Relaxed crystal structures

Mg2Cu3Al (R-3m), relaxed in r2SCAN:
{"group": "R-3m", "cell": {"a": 5.05, "c": 11.956}, "sites": [["Al", "3a", 0, 0, 0], ["Cu", "9d", 0.5, 0, 0.5], ["Mg", "6c", 0, 0, 0.3755]]}

MgCuBe (Imma), relaxed in r2SCAN:
{"group": "Imma", "cell": {"a": 4.682, "b": 4.893, "c": 6.658}, "sites": [["Cu", "4a", 0, 0, 0], ["Be", "4c", 0.25, 0.25, 0.25], ["Mg", "4e", 0, 0.25, 0.6235]]}

MgCu2Be3 (R3m), relaxed in r2SCAN:
{"group": "R3m", "cell": {"a": 4.48, "c": 11.054}, "sites": [["Cu", "3a", 0, 0, 0], ["Be", "9b", 0.498, 0.502, 0.5004], ["Mg", "3a", 0, 0, 0.374], ["Cu", "3a", 0, 0, 0.6206]]}

MgCu2Be3 (P6/mmm), relaxed in r2SCAN:
{"group": "P6/mmm", "cell": {"a": 4.578, "c": 3.746}, "sites": [["Mg", "1a", 0, 0, 0], ["Cu", "2c", "1/3", "2/3", 0], ["Be", "3g", 0.5, 0, 0.5]]}

MgCuAgBe3 (R3m), relaxed in r2SCAN:
{"group": "R3m", "cell": {"a": 4.613, "c": 11.267}, "sites": [["Cu", "3a", 0, 0, 0], ["Be", "9b", 0.4983, 0.5017, 0.4989], ["Mg", "3a", 0, 0, 0.3728], ["Ag", "3a", 0, 0, 0.6206]]}

MgCuBe (P4122), relaxed in r2SCAN:
{"group": "P4_122", "cell": {"a": 4.75, "c": 6.753}, "sites": [["Cu", "4a", 0, 0.2707, 0], ["Be", "4b", 0.5, 0.2554, 0], ["Mg", "4c", 0.2461, 0.2461, 0.375]]}

Mg3Cu4Be5 (P1), relaxed in r2SCAN:
{"group": "P1", "cell": {"a": 4.634, "b": 4.608, "c": 6.589, "alpha": 89.43, "beta": 89.44, "gamma": 90.06}, "sites": [["Cu", "1a", 0, 0.27, 0], ["Be", "1a", 0.7408, 0.0163, 0.2426], ["Cu", "1a", 0.0016, 0.751, 0.4784], ["Cu", "1a", 0.2771, 0.0107, 0.7356], ["Be", "1a", 0.4992, 0.2627, 0.0001], ["Be", "1a", 0.7386, 0.506, 0.2415], ["Be", "1a", 0.4981, 0.7566, 0.481], ["Be", "1a", 0.2619, 0.5044, 0.7302], ["Cu", "1a", 0.2857, 0.2635, 0.3604], ["Mg", "1a", 0.7711, 0.2564, 0.6004], ["Mg", "1a", 0.7587, 0.7607, 0.8636], ["Mg", "1a", 0.2492, 0.7651, 0.1238]]}

MgCuBe (Cmcm), relaxed in r2SCAN:
{"group": "Cmcm", "cell": {"a": 4.892, "b": 8.173, "c": 7.638}, "sites": [["Be", "4a", 0, 0, 0], ["Be", "4c", 0, 0.835, 0.25], ["Cu", "8g", 0.2498, 0.0818, 0.25], ["Mg", "8f", 0, 0.3323, 0.0604]]}
